Relaxed point defects in BaTiO3 (Amm2)

Each is one defect in a periodic cell, named by the atoms that it adds and removes. Nearby atoms may have rearranged, and its site needn't be the most stable one. Unless it was free, the lattice is the bulk crystal's, which may come from another functional.

One interstitial Ni atom (Ba12NiO36Ti12, charge +4, atomic moments summing to 1.8 μB), relaxed in HSE06:
61
Lattice="-7.9264 0 -5.7488 -3.9632 -8.5744 -2.8744 -3.9632 -2.8581 8.6232" pbc="T T T"
O -9.956 -7.167 -7.049
Ti -9.898 -8.571 -5.88
Ba -7.956 -5.717 -5.756
O -7.93 -8.52 -5.705
O -7.948 -2.894 -5.713
O -11.911 -8.675 -5.643
O -5.981 -1.34 -4.268
O -5.905 -7.085 -4.213
O -9.91 -4.367 -4.18
O -5.924 -4.323 -4.197
O -9.869 -7.129 -4.119
Ti -6.038 -5.707 -3.025
Ba -7.924 -8.545 -2.908
Ti -9.901 -5.692 -2.924
Ba -7.903 -2.845 -2.859
Ba -11.909 -8.587 -2.845
O -11.895 -5.754 -2.753
O -7.881 -5.696 -2.755
O -3.972 -5.544 -2.588
O -13.908 -9.936 -1.317
O -5.921 -7.253 -1.286
O -9.885 -7.207 -1.299
O -9.911 -4.27 -1.333
O -5.731 -4.29 -1.333
Ni -3.966 -4.268 -1.342
O -2.192 -4.285 -1.323
O -9.921 -1.506 -1.346
O -5.904 -1.521 -1.333
O -1.998 -1.51 -1.302
Ti -13.768 -8.573 -0.123
Ti -5.961 -8.608 -0.082
Ti -9.838 -8.491 -0.051
O -3.958 -3.045 -0.053
Ti -9.984 -2.875 -0.142
Ba -11.913 -5.69 -0.029
Ba -7.885 -5.708 -0.003
Ti -6.06 -2.692 0.048
Ti -1.858 -2.712 0.027
O -11.915 -8.559 0.077
O -7.935 -8.611 0.064
O -7.888 -2.883 0.052
Ba -3.954 -6.126 0.39
O -9.906 -10.003 1.524
O -9.905 -7.123 1.482
O -5.913 -4.372 1.526
O -9.931 -4.33 1.51
O -2.012 -1.472 1.485
O -5.918 -1.447 1.471
O -5.983 -7.16 1.583
Ti -9.884 -5.699 2.685
Ti -5.949 -5.706 2.774
Ba -7.937 -2.813 2.835
Ba -7.909 -8.556 2.868
O -7.952 -5.689 2.864
Ba -3.973 -2.889 2.867
O -5.923 -4.176 4.369
O -5.997 -7.16 4.455
Ba -7.921 -5.38 5.405
Ti -5.923 -2.768 5.601
Ba -7.907 -11.391 5.744
O -3.967 -2.849 5.812

One interstitial Ni atom (Ba12NiO36Ti12, charge +3, atomic moments summing to 0.9 μB), relaxed in HSE06:
61
Lattice="-7.9264 0 -5.7488 -3.9632 -8.5744 -2.8744 -3.9632 -2.8581 8.6232" pbc="T T T"
O -9.949 -7.168 -7.022
Ti -9.9 -8.559 -5.856
O -7.917 -8.512 -5.682
Ba -7.958 -5.701 -5.746
O -7.949 -2.87 -5.707
O -11.907 -8.669 -5.625
O -5.887 -7.049 -4.183
O -5.934 -4.295 -4.21
O -5.975 -1.33 -4.245
O -9.871 -7.129 -4.115
O -9.901 -4.369 -4.144
Ti -6.019 -5.649 -2.999
Ba -7.91 -8.532 -2.896
Ti -9.893 -5.694 -2.911
Ba -7.907 -2.841 -2.864
Ba -11.906 -8.589 -2.827
O -11.887 -5.75 -2.739
O -7.875 -5.689 -2.742
O -3.971 -5.52 -2.559
O -9.878 -10.008 -1.38
O -13.914 -9.905 -1.284
O -5.923 -7.265 -1.26
O -9.877 -7.206 -1.288
O -9.907 -4.266 -1.312
O -5.805 -4.265 -1.317
O -2.11 -4.258 -1.305
Ni -3.96 -4.245 -1.322
O -9.916 -1.503 -1.326
O -5.914 -1.481 -1.315
O -1.98 -1.457 -1.303
Ti -5.961 -8.635 -0.088
Ti -13.777 -8.525 -0.091
Ti -9.837 -8.532 -0.073
Ti -9.978 -2.878 -0.122
Ba -11.904 -5.692 -0.016
Ba -7.87 -5.712 0.008
O -3.953 -3.025 -0.039
Ti -6.047 -2.727 -0.012
Ti -1.865 -2.725 -0.033
O -11.912 -8.551 0.09
O -7.935 -8.616 0.084
O -7.886 -2.869 0.066
Ba -3.961 -6.11 0.391
O -9.904 -9.992 1.542
O -9.906 -7.101 1.502
O -9.925 -4.309 1.522
O -2.017 -1.47 1.496
O -5.978 -7.149 1.609
O -5.918 -4.366 1.566
Ti -9.884 -5.701 2.695
Ti -5.945 -5.709 2.793
Ba -7.936 -2.803 2.84
Ba -7.91 -8.55 2.878
O -7.952 -5.68 2.886
Ba -3.971 -2.894 2.86
O -5.917 -4.162 4.398
O -5.988 -7.14 4.457
Ba -7.919 -5.372 5.422
Ti -5.919 -2.763 5.626
Ba -7.906 -11.372 5.762
O -3.958 -2.834 5.828

One interstitial Ni atom (Ba12NiO36Ti12, charge +2), loosely relaxed in HSE06:
61
Lattice="-7.9264 0 -5.7488 -3.9632 -8.5744 -2.8744 -3.9632 -2.8581 8.6232" pbc="T T T"
O -9.938 -7.175 -7.018
Ti -9.901 -8.563 -5.849
O -7.911 -8.519 -5.678
Ba -7.957 -5.694 -5.75
O -7.951 -2.864 -5.701
O -11.901 -8.66 -5.628
O -5.895 -7.051 -4.187
O -5.943 -4.293 -4.214
O -5.973 -1.333 -4.243
O -9.866 -7.132 -4.121
O -9.892 -4.375 -4.138
Ti -5.975 -5.648 -2.993
Ba -7.909 -8.545 -2.892
Ba -3.951 -8.518 -2.862
Ti -9.877 -5.704 -2.91
Ba -7.911 -2.848 -2.875
Ba -11.901 -8.591 -2.828
O -11.882 -5.746 -2.741
O -7.872 -5.695 -2.74
O -3.97 -5.581 -2.627
O -9.889 -9.989 -1.364
O -13.909 -9.906 -1.287
O -5.933 -7.262 -1.258
O -9.878 -7.201 -1.287
O -9.906 -4.263 -1.307
O -5.823 -4.255 -1.316
Ni -3.96 -4.234 -1.321
O -2.093 -4.249 -1.306
O -9.91 -1.502 -1.321
O -5.923 -1.475 -1.322
O -1.973 -1.447 -1.314
Ti -9.864 -8.552 -0.083
Ti -5.97 -8.637 -0.087
Ti -13.827 -8.52 -0.087
Ti -9.958 -2.876 -0.112
Ti -1.917 -2.74 -0.058
Ba -11.907 -5.701 -0.01
Ba -7.875 -5.71 0.008
O -3.95 -2.94 0.023
Ti -6.001 -2.753 -0.043
O -11.912 -8.55 0.093
O -7.934 -8.613 0.092
O -7.881 -2.866 0.069
Ba -3.961 -6.081 0.362
O -9.904 -9.995 1.548
O -9.911 -7.094 1.514
O -9.925 -4.306 1.527
O -2.005 -1.457 1.508
O -5.974 -7.147 1.607
O -5.922 -4.368 1.571
Ti -9.91 -5.703 2.707
Ti -5.948 -5.714 2.793
Ba -3.968 -2.891 2.848
Ba -7.934 -2.801 2.834
Ba -7.917 -8.55 2.877
O -7.948 -5.684 2.89
O -5.914 -4.167 4.399
O -5.978 -7.139 4.45
Ba -7.921 -5.396 5.437
Ti -5.914 -2.773 5.631
O -3.954 -2.834 5.829

One interstitial Ni atom (Ba12NiO36Ti12, charge +1, atomic moments summing to 1 μB), relaxed in HSE06:
61
Lattice="-7.9264 0 -5.7488 -3.9632 -8.5744 -2.8744 -3.9632 -2.8581 8.6232" pbc="T T T"
O -9.9 -4.256 -7.07
O -9.931 -7.187 -7.037
Ti -9.906 -8.579 -5.86
Ba -7.943 -5.71 -5.76
O -7.915 -8.537 -5.689
O -7.936 -2.854 -5.684
O -11.882 -8.657 -5.635
O -5.97 -1.349 -4.255
O -5.922 -7.082 -4.204
O -9.903 -4.381 -4.17
O -5.941 -4.319 -4.211
O -9.877 -7.145 -4.147
Ti -5.946 -5.683 -2.994
Ba -11.896 -8.608 -2.851
Ba -7.915 -8.573 -2.899
Ti -9.862 -5.723 -2.932
Ba -7.914 -2.862 -2.889
O -11.897 -5.749 -2.766
O -7.903 -5.723 -2.777
O -3.974 -5.673 -2.724
O -9.921 -9.966 -1.341
O -13.895 -9.926 -1.308
O -9.894 -7.196 -1.308
O -5.934 -7.249 -1.283
O -9.904 -4.26 -1.326
O -5.966 -4.266 -1.331
Ni -3.975 -4.188 -1.315
O -9.914 -1.496 -1.329
O -5.92 -1.499 -1.337
O -1.981 -1.474 -1.331
Ti -9.898 -8.576 -0.108
Ti -5.979 -8.645 -0.107
Ti -13.858 -8.54 -0.1
Ti -9.921 -2.879 -0.118
Ti -5.965 -2.834 -0.096
Ti -1.96 -2.808 -0.1
Ba -11.905 -5.712 -0.029
Ba -7.902 -5.732 -0.004
O -11.906 -8.567 0.075
O -7.928 -8.61 0.079
O -7.915 -2.854 0.082
O -3.959 -2.826 0.127
Ba -3.958 -6.07 0.305
O -9.904 -10.003 1.542
O -9.925 -7.095 1.521
O -5.921 -4.362 1.536
O -9.933 -4.312 1.514
O -1.977 -1.435 1.524
O -5.969 -7.142 1.592
Ti -9.937 -5.706 2.707
Ti -5.942 -5.717 2.77
Ba -7.934 -2.82 2.825
Ba -7.92 -8.554 2.864
O -7.942 -5.689 2.876
Ba -3.963 -2.89 2.852
O -5.978 -7.156 4.438
O -5.914 -4.177 4.385
Ba -7.917 -5.43 5.422
Ti -5.91 -2.786 5.628
Ba -7.925 -11.402 5.748
O -3.964 -2.837 5.826

One interstitial Ni atom (Ba12NiO36Ti12), loosely relaxed in HSE06:
61
Lattice="-7.9264 0 -5.7488 -3.9632 -8.5744 -2.8744 -3.9632 -2.8581 8.6232" pbc="T T T"
O -9.963 -7.145 -7.088
Ti -9.935 -8.501 -5.86
O -7.975 -8.502 -5.721
Ba -7.968 -5.685 -5.746
O -7.953 -2.891 -5.692
O -11.888 -8.568 -5.614
O -6.054 -7.161 -4.295
O -9.892 -7.091 -4.152
O -5.952 -4.326 -4.207
O -6.011 -1.333 -4.21
O -9.906 -4.331 -4.128
Ti -5.919 -5.703 -2.994
Ba -7.941 -8.542 -2.875
Ti -9.848 -5.672 -2.873
Ba -7.911 -2.85 -2.861
Ba -11.884 -8.575 -2.849
O -11.9 -5.72 -2.71
O -7.917 -5.701 -2.747
Ni -3.937 -4.805 -1.909
O -13.757 -10.041 -1.408
O -9.921 -9.95 -1.326
O -9.893 -7.171 -1.296
O -5.908 -7.193 -1.33
O -9.901 -4.265 -1.298
O -5.784 -4.252 -1.307
O -2.123 -4.253 -1.293
O -9.891 -1.49 -1.331
O -5.916 -1.471 -1.311
O -2.017 -1.47 -1.308
Ti -13.88 -8.592 -0.123
Ti -9.927 -8.558 -0.095
Ti -5.952 -8.571 -0.119
Ti -9.887 -2.81 -0.062
Ti -5.917 -2.811 -0.073
Ti -2.033 -2.815 -0.07
Ba -11.917 -5.694 0.006
Ba -7.888 -5.699 0.013
O -7.869 -2.911 0.038
O -11.865 -8.56 0.095
O -7.893 -8.573 0.063
O -3.954 -2.796 0.197
Ba -3.969 -5.849 0.374
O -9.898 -10 1.53
O -9.9 -7.096 1.542
O -9.92 -4.34 1.549
O -1.944 -1.392 1.548
O -5.971 -7.095 1.6
O -5.938 -4.332 1.6
Ba -7.908 -8.538 2.819
Ti -9.927 -5.724 2.753
Ti -5.958 -5.68 2.859
Ba -11.896 -2.914 2.859
Ba -3.957 -2.853 2.915
Ba -7.917 -2.835 2.852
O -7.951 -5.687 2.962
O -5.962 -7.182 4.438
O -5.94 -4.21 4.421
O -7.931 -8.906 5.439
Ba -7.943 -5.392 5.595
Ti -5.92 -2.723 5.688
O -3.975 -2.826 5.837
